Relaxed structures from a DFT study of the aqueous equilibrium [Hf(OH)4(H2O)2] + C2H8O7P2 ⇌ [Hf(C2H5O7P2)(OH)(H2O)3] + 2 H2O; ligand, in any protonation state: 1-hydroxyethane-1,1-diphosphonate

They can include metastable forms and fragments. Learned potentials proposed many of the starting structures.

A dissolved species (2 C, 14 H, 1 Hf, 12 O and 2 P atoms, singlet), relaxed in B3LYP-D4 in a continuum of water:
31
pbc="F F F"
Hf -1.195 -0.728 -0.548
O 0.911 -0.904 -0.022
P 1.588 -0.195 1.162
O 3.159 -0.485 1.097
O 1.088 -0.631 2.503
C 1.413 1.618 0.835
C 1.729 2.444 2.075
O 2.353 1.967 -0.197
P -0.298 1.914 0.169
O -0.247 1.297 -1.25
O -0.696 3.344 0.303
O -1.213 0.865 0.893
H 2.739 2.213 2.447
H 1.006 2.235 2.875
H 1.68 3.514 1.828
O -2.753 0.624 -1.593
O -0.607 -0.924 -2.717
O -1.264 -1.665 1.568
O -0.551 -2.941 -0.827
O -2.974 -1.697 -0.613
H 3.602 -0.102 0.318
H 1.999 1.666 -1.052
H -2.386 1.32 -2.162
H -3.461 0.179 -2.085
H -0.052 -1.668 -3.005
H -0.188 -0.113 -3.054
H -0.474 -1.383 2.101
H -1.255 -2.635 1.565
H -0.988 -3.473 -1.512
H 0.404 -3.094 -0.914
H -3.069 -2.561 -0.189

A dissolved species (2 C, 12 H, 1 Hf, 11 O and 2 P atoms, singlet), relaxed in B3LYP-D4 in a continuum of water:
28
pbc="F F F"
Hf -0.266 1.236 1.467
O -0.763 -0.785 1.346
P -0.398 -2.126 0.677
O 0.902 -2.706 1.406
O -1.47 -3.152 0.683
C 0.187 -1.705 -1.031
C -0.967 -1.184 -1.891
O 0.795 -2.86 -1.613
P 1.54 -0.463 -0.842
O 0.88 0.808 -0.306
O 2.633 -1.052 -0.014
O 2.116 -0.167 -2.3
H -1.701 -1.99 -2.042
H -0.591 -0.864 -2.874
H -1.475 -0.338 -1.412
O -1.709 1.729 2.719
O 0.398 3.371 1.126
O 1.237 1.087 2.756
O -1.744 1.864 -0.168
H 1.716 -2.2 1.158
H 0.101 -3.508 -1.817
H 1.527 0.337 -2.89
H -2.655 1.896 2.797
H 1.331 3.595 1.28
H 0.132 3.829 0.311
H 2.141 0.82 2.536
H -2.447 2.507 0.02
H -1.451 2.021 -1.08

A dissolved species (2 C, 10 H, 1 Hf, 10 O and 2 P atoms, singlet), relaxed in B3LYP-D4 in a continuum of water:
25
pbc="F F F"
Hf 0.2 1.154 1.583
O -0.271 1.998 -0.288
P -0.185 1.308 -1.673
O -1.597 1.405 -2.397
O 0.887 1.794 -2.573
C 0.015 -0.468 -1.153
C 0.412 -1.405 -2.277
O 1.008 -0.416 -0.09
P -1.515 -0.975 -0.237
O -1.338 -0.278 1.118
O -2.727 -0.639 -1.036
O -1.464 -2.549 -0.025
H -0.379 -1.431 -3.041
H 0.566 -2.423 -1.893
H 1.341 -1.054 -2.752
O 0.684 -0.456 3.057
O -0.809 2.378 2.748
O 2.065 1.756 1.726
H -0.525 3.137 3.276
H 2.945 1.483 1.44
H 1.605 -0.619 3.321
H 1.905 -0.303 -0.453
H -0.802 -2.865 0.616
H -2.265 0.788 -1.992
H 0.242 -1.319 2.995

A dissolved species (2 C, 14 H, 1 Hf, 12 O and 2 P atoms, singlet), relaxed in B3LYP-D4 in a continuum of water:
31
pbc="F F F"
Hf -1.086 -0.005 -1.3
O 1.087 -0.108 -1.096
P 1.983 -0.807 -0.066
O 1.498 -2.316 -0.015
O 3.456 -0.709 -0.272
C 1.621 -0.031 1.601
C 1.065 -1.054 2.597
O 2.829 0.532 2.123
P 0.427 1.352 1.34
O -0.822 0.732 0.688
O 1.027 2.5 0.595
O 0.009 1.886 2.788
H 1.765 -1.895 2.696
H 0.943 -0.583 3.584
H 0.092 -1.444 2.268
O -2.502 0.462 -2.669
O -0.338 2.13 -1.733
O -0.192 -0.505 -3.358
O -3.012 -0.36 -0.101
O -0.891 -2.021 -0.962
H -3.02 0.016 0.795
H -0.557 -0.02 -4.116
H -1.643 -2.537 -0.639
H -1.027 2.793 -1.902
H -3.339 0.88 -2.422
H 3.531 0.394 1.46
H -0.535 1.284 3.325
H 0.534 -2.377 -0.344
H 0.776 -0.428 -3.405
H -3.897 -0.232 -0.478
H 0.217 2.474 -0.983

A dissolved species (2 C, 12 H, 1 Hf, 11 O and 2 P atoms, singlet), relaxed in B3LYP-D4 in a continuum of water:
28
pbc="F F F"
Hf 1.418 0.101 -0.779
O 0.935 1.462 0.834
P -0.544 1.739 0.417
O -0.49 1.142 -1.032
O -1.043 3.131 0.569
C -1.575 0.527 1.375
C -3.056 0.907 1.337
O -1.067 0.547 2.716
P -1.306 -1.181 0.693
O 0.173 -1.291 0.281
O -2.187 -1.25 -0.65
O -1.801 -2.218 1.636
H -3.42 1.002 0.305
H -3.199 1.87 1.848
H -3.66 0.142 1.85
O 2.623 1.256 -1.778
O 2.565 -1.758 -1.409
O 0.456 -0.681 -2.67
O 2.939 -0.234 0.867
H -1.659 0.022 3.279
H -1.892 -0.594 -1.31
H 3.218 1.806 -2.293
H 3.536 -1.748 -1.359
H 2.277 -2.612 -1.043
H -0.207 -0.102 -3.081
H 1.025 -1.019 -3.381
H 3.261 -1.13 1.061
H 2.681 0.165 1.716

A dissolved species (2 C, 12 H, 1 Hf, 11 O and 2 P atoms, singlet), relaxed in B3LYP-D4 in a continuum of water:
28
pbc="F F F"
Hf 0.47 0.859 1.35
O 1.876 -0.403 0.246
P 1.587 0.214 -1.163
O 0.83 1.497 -0.696
O 2.738 0.377 -2.087
C 0.264 -0.883 -1.881
C 0.098 -0.687 -3.382
O 0.623 -2.254 -1.645
P -1.328 -0.547 -0.984
O -0.957 -0.529 0.511
O -2.247 -1.825 -1.265
O -2.06 0.67 -1.448
H 1.032 -0.956 -3.896
H -0.142 0.36 -3.614
H -0.713 -1.325 -3.766
O 1.573 2.198 2.224
O -0.986 0.942 3.097
O -1.196 2.293 0.732
O 1.139 -0.8 2.724
H 0.948 -2.346 -0.733
H -1.83 -2.679 -1.052
H 2.044 2.907 2.671
H -1.724 0.308 3.1
H -0.625 0.95 4
H -1.898 2.424 1.39
H -1.639 1.956 -0.085
H 0.532 -1.19 3.376
H 1.592 -1.534 2.277

A dissolved species (2 C, 12 H, 1 Hf, 11 O and 2 P atoms, singlet), relaxed in B3LYP-D4 in a continuum of water:
28
pbc="F F F"
Hf -0.62 1.499 -0.544
O 1.253 1.416 0.572
P 1.921 0.299 -0.292
O 0.95 0.352 -1.516
O 3.379 0.424 -0.549
C 1.511 -1.326 0.518
C 2.322 -2.466 -0.095
O 1.801 -1.157 1.912
P -0.313 -1.631 0.328
O -1.008 -0.287 0.606
O -0.697 -2.65 1.5
O -0.686 -2.256 -0.977
H 2.152 -2.536 -1.178
H 2.036 -3.427 0.364
H 3.393 -2.296 0.084
O -0.488 3.071 -1.678
O -0.878 2.718 1.336
O -1.586 0.177 -2.138
O -2.872 1.823 -0.371
H 1.879 -2.031 2.326
H -0.564 -2.312 2.403
H -0.488 3.813 -2.289
H -0.189 2.581 2.009
H -1.731 2.765 1.8
H -2.556 0.224 -2.178
H -1.36 -0.771 -1.969
H -3.201 2.727 -0.231
H -3.358 1.253 0.249

A dissolved species (2 C, 16 H, 1 Hf, 13 O and 2 P atoms, singlet), relaxed in B3LYP-D4 in a continuum of water:
34
pbc="F F F"
Hf 1.451 -0.847 -0.344
O -3.641 1.881 -0.735
P -2.417 1.049 -0.49
O -2.366 -0.343 -1.075
O -1.132 1.883 -0.976
C -2.27 0.951 1.37
C -3.028 -0.277 1.892
O -2.825 2.156 1.921
P -0.532 0.894 1.955
O 0.153 -0.245 1.185
O -0.422 0.826 3.434
O 0.141 2.272 1.452
H -3.061 -0.25 2.991
H -2.546 -1.212 1.575
H -4.06 -0.271 1.511
O 2.448 -2.257 0.63
O 2.52 0.857 0.752
O 3.552 -0.423 -1.276
O 0.887 0.499 -1.774
O 1.698 -2.309 -2.157
O -0.444 -1.981 -0.656
H 1.946 1.598 1.034
H -3.5 2.468 1.29
H 1.276 0.767 -2.617
H 4.187 -1.157 -1.232
H 2.56 -2.753 -2.215
H -0.421 -2.59 -1.411
H 3.217 -2.834 0.55
H -0.355 1.328 -1.348
H -0.137 2.476 0.528
H 3.269 1.238 0.265
H 3.539 -0.134 -2.203
H 1.55 -1.905 -3.028
H -1.241 -1.355 -0.8

A dissolved species with 12 outer waters (2 C, 38 H, 1 Hf, 24 O and 2 P atoms, singlet), relaxed in B3LYP-D4 in a continuum of water:
67
pbc="F F F"
Hf -0.87 -0.299 -0.683
O 1.189 -0.483 0.109
P 1.742 0.087 1.432
O 3.287 -0.193 1.491
O 1.068 -0.504 2.64
C 1.532 1.939 1.377
C 1.392 2.502 2.789
O 2.673 2.569 0.786
P 0.021 2.292 0.371
O 0.305 1.792 -1.067
O -0.415 3.716 0.514
O -1.014 1.217 0.849
H 2.251 2.204 3.409
H 0.474 2.142 3.269
H 1.357 3.599 2.74
O -2.253 1.159 -1.734
O -0.262 -0.335 -2.829
O -1.16 -1.359 1.336
O -0.139 -2.468 -1.173
O -2.608 -1.298 -0.97
H 3.816 -0.011 0.63
H 2.783 2.296 -0.137
H -2.26 2.152 -1.658
H -3.173 0.87 -1.945
H 0.63 -0.671 -3.142
H -0.411 0.514 -3.275
H -0.45 -1.097 1.975
H -1.136 -2.345 1.318
H -0.582 -2.84 -1.952
H 0.837 -2.599 -1.308
H -2.838 -2.167 -0.579
O -2.715 1.559 3.019
H -2.109 1.441 2.257
H -2.512 0.805 3.616
O 2.534 -2.414 -1.295
H 3.115 -3.046 -0.845
H 2.367 -1.679 -0.665
O 4.586 0.251 -0.68
H 3.921 0.655 -1.302
H 4.824 -0.599 -1.081
O 2.148 -1.078 -3.609
H 2.458 -1.705 -2.915
H 2.283 -1.51 -4.465
O -0.033 3.391 -3.276
H -0.283 2.808 -4.009
H 0.127 2.784 -2.515
O 0.524 -0.053 5.233
H 0.977 -0.739 5.746
H 0.826 -0.184 4.3
O -2.13 -0.586 4.745
H -1.176 -0.443 4.967
H -2.137 -1.383 4.193
O -2.245 3.864 -1.607
H -1.584 3.916 -2.332
H -1.693 3.976 -0.799
O -4.65 -0.087 -2.117
H -4.76 -0.393 -3.03
H -3.994 -0.716 -1.704
O 2.731 1.354 -2.33
H 1.861 1.485 -1.888
H 2.587 0.583 -2.918
O -3.52 -3.738 0.122
H -2.668 -4.061 0.485
H -3.755 -4.372 -0.572
O -0.928 -4.062 0.989
H -0.329 -4.615 1.514
H -0.436 -3.792 0.187

A dissolved species with 12 outer waters (2 C, 38 H, 1 Hf, 24 O and 2 P atoms, singlet), relaxed in B3LYP-D4 in a continuum of water:
67
pbc="F F F"
Hf -0.544 -0.444 -0.348
O 1.532 -0.521 0.207
P 2.28 0.25 1.305
O 3.815 -0.072 1.171
O 1.788 -0.072 2.69
C 2.078 2.066 0.927
C 2.191 2.894 2.206
O 3.091 2.529 0.034
P 0.398 2.27 0.167
O 0.406 1.528 -1.198
O -0.025 3.705 0.128
O -0.522 1.301 0.982
H 3.151 2.695 2.705
H 1.379 2.661 2.907
H 2.142 3.963 1.954
O -2.231 0.768 -1.275
O -0.12 -0.755 -2.501
O -0.595 -1.191 1.852
O 0.169 -2.649 -0.625
O -2.293 -1.535 -0.254
H 4.106 -0.347 0.222
H 3.081 2.037 -0.817
H -2.316 1.772 -1.262
H -3.097 0.401 -1.038
H -0.422 -1.604 -2.914
H -0.293 0.002 -3.12
H 0.183 -0.837 2.351
H -0.563 -2.182 1.947
H -0.26 -3.073 -1.406
H 1.146 -2.77 -0.758
H -2.266 -2.355 0.259
O 4.393 -0.815 -1.22
H 3.855 -0.172 -1.739
H 3.884 -1.655 -1.253
O -2.625 2.072 2.557
H -1.839 1.883 1.994
H -2.931 1.171 2.805
O 2.829 -3.139 -1.032
H 3.168 -3.585 -0.239
H 2.936 -3.79 -1.745
O -4.278 3.456 0.915
H -5.061 2.917 0.725
H -3.734 2.91 1.546
O 2.811 1.109 -2.365
H 1.863 1.188 -2.099
H 2.908 1.612 -3.187
O -1.028 -3.215 -3.02
H -2.008 -3.067 -2.961
H -0.867 -3.838 -3.745
O -2.492 3.388 -1.176
H -1.649 3.661 -0.748
H -3.173 3.474 -0.463
O -0.434 -3.866 1.785
H -0.242 -3.696 0.836
H -1.291 -4.321 1.797
O -3.09 -0.643 3.054
H -3.75 -0.998 2.44
H -2.226 -0.852 2.633
O 3.221 0.501 4.949
H 3.505 -0.356 5.299
H 2.718 0.282 4.128
O -3.521 -2.369 -2.492
H -3.142 -2.022 -1.636
H -4.208 -3.001 -2.232
O -0.39 1.595 -3.791
H -0.189 1.888 -2.873
H -1.311 1.856 -3.943

A dissolved species with 12 outer waters (2 C, 36 H, 1 Hf, 23 O and 2 P atoms, singlet), relaxed in B3LYP-D4 in a continuum of water:
64
pbc="F F F"
Hf 0.602 0.624 0.698
O 2.191 -0.173 -0.608
P 1.653 0.452 -1.933
O 0.635 1.455 -1.325
O 2.667 0.99 -2.885
C 0.678 -0.927 -2.69
C 0.318 -0.647 -4.146
O 1.513 -2.093 -2.665
P -0.873 -1.252 -1.699
O -0.577 -0.911 -0.223
O -1.102 -2.811 -1.793
O -2.067 -0.538 -2.26
H 1.238 -0.553 -4.739
H -0.254 0.287 -4.233
H -0.287 -1.468 -4.559
O 1.802 1.945 1.682
O -0.618 0.224 2.52
O -1.04 2.078 0.522
O 1.572 -1.021 1.842
H 1.887 -2.207 -1.774
H -0.447 -3.363 -1.241
H 1.976 2.838 1.349
H -1.593 0.023 2.423
H -0.49 0.923 3.214
H -1.756 2.226 1.196
H -1.461 2.172 -0.377
H 1.043 -1.354 2.583
H 2.047 -1.799 1.426
O -2.333 2.138 -1.834
H -1.94 2.657 -2.551
H -2.218 1.186 -2.086
O -4.637 2.357 -0.305
H -3.884 2.432 -0.932
H -4.232 2.533 0.569
O -3.205 -0.265 2.236
H -3.518 -0.417 1.3
H -3.604 -0.958 2.782
O -1.218 -2.972 1.629
H -1.074 -2.164 1.092
H -0.912 -2.736 2.517
O 4.653 -0.961 0.173
H 3.841 -0.628 -0.276
H 4.674 -0.398 0.981
O 4.332 0.905 2.273
H 3.427 1.257 2.086
H 4.273 0.536 3.167
O -3.162 2.446 2.119
H -3.315 1.516 2.405
H -3.141 2.985 2.924
O -4.125 -0.41 -0.284
H -3.43 -0.486 -0.974
H -4.41 0.532 -0.327
O 1.854 2.603 -4.973
H 2.152 2.04 -4.221
H 2.287 3.457 -4.826
O 0.455 -4.163 -0.198
H -0.062 -3.893 0.598
H 1.334 -3.755 -0.062
O 2.926 -3 0.712
H 3.695 -2.404 0.509
H 3.261 -3.655 1.343
O 0.28 2.264 4.013
H 0.96 2.27 3.299
H 0.76 2.031 4.822

A dissolved species with 12 outer waters (2 C, 36 H, 1 Hf, 23 O and 2 P atoms, singlet), relaxed in B3LYP-D4 in a continuum of water:
64
pbc="F F F"
Hf 0.123 0.904 -0.207
O 1.368 -0.577 -1.212
P 1.249 0.013 -2.647
O 0.654 1.405 -2.291
O 2.502 -0.041 -3.458
C -0.143 -0.928 -3.434
C -0.239 -0.674 -4.934
O 0.099 -2.329 -3.238
P -1.737 -0.477 -2.581
O -1.4 -0.42 -1.074
O -2.727 -1.672 -2.85
O -2.351 0.796 -3.086
H 0.68 -1.019 -5.429
H -0.367 0.397 -5.14
H -1.095 -1.217 -5.362
O 1.285 2.325 0.565
O -1.338 1.151 1.461
O -1.333 2.448 -0.962
O 0.794 -0.585 1.296
H 0.31 -2.492 -2.303
H -2.545 -2.565 -2.396
H 1.033 2.968 1.268
H -2.237 0.725 1.369
H -1.001 0.933 2.365
H -2.097 2.787 -0.415
H -1.727 2.144 -1.81
H 0.617 -0.381 2.249
H 1.748 -0.87 1.201
O 2.079 2.011 4.144
H 2.601 2.098 4.956
H 2.715 1.761 3.417
O -3.679 -0.121 1.159
H -4.3 -0.107 1.903
H -3.327 -1.04 1.113
O -4.563 1.182 -1.19
H -3.873 1.085 -1.878
H -4.276 0.593 -0.459
O 3.519 1.465 1.937
H 3.581 0.508 1.716
H 2.777 1.782 1.365
O 4.445 -0.976 -1.57
H 5.216 -0.391 -1.606
H 3.825 -0.62 -2.246
O -2.422 -3.923 -1.601
H -2.284 -3.557 -0.694
H -1.596 -4.378 -1.825
O -3.567 3.346 0.175
H -3.668 3.142 1.117
H -4.068 2.633 -0.297
O -2.164 -2.382 0.637
H -1.497 -2.555 1.319
H -1.762 -1.702 0.043
O 3.394 -1.158 1.029
H 3.786 -1.958 1.45
H 3.744 -1.12 0.107
O 4.491 -3.397 2.212
H 3.833 -4.088 2.385
H 4.882 -3.212 3.081
O 0.001 0.367 3.678
H 0.739 0.946 4.001
H -0.304 -0.16 4.431
O 0.695 3.951 2.731
H 1.15 3.347 3.362
H -0.246 3.881 2.954
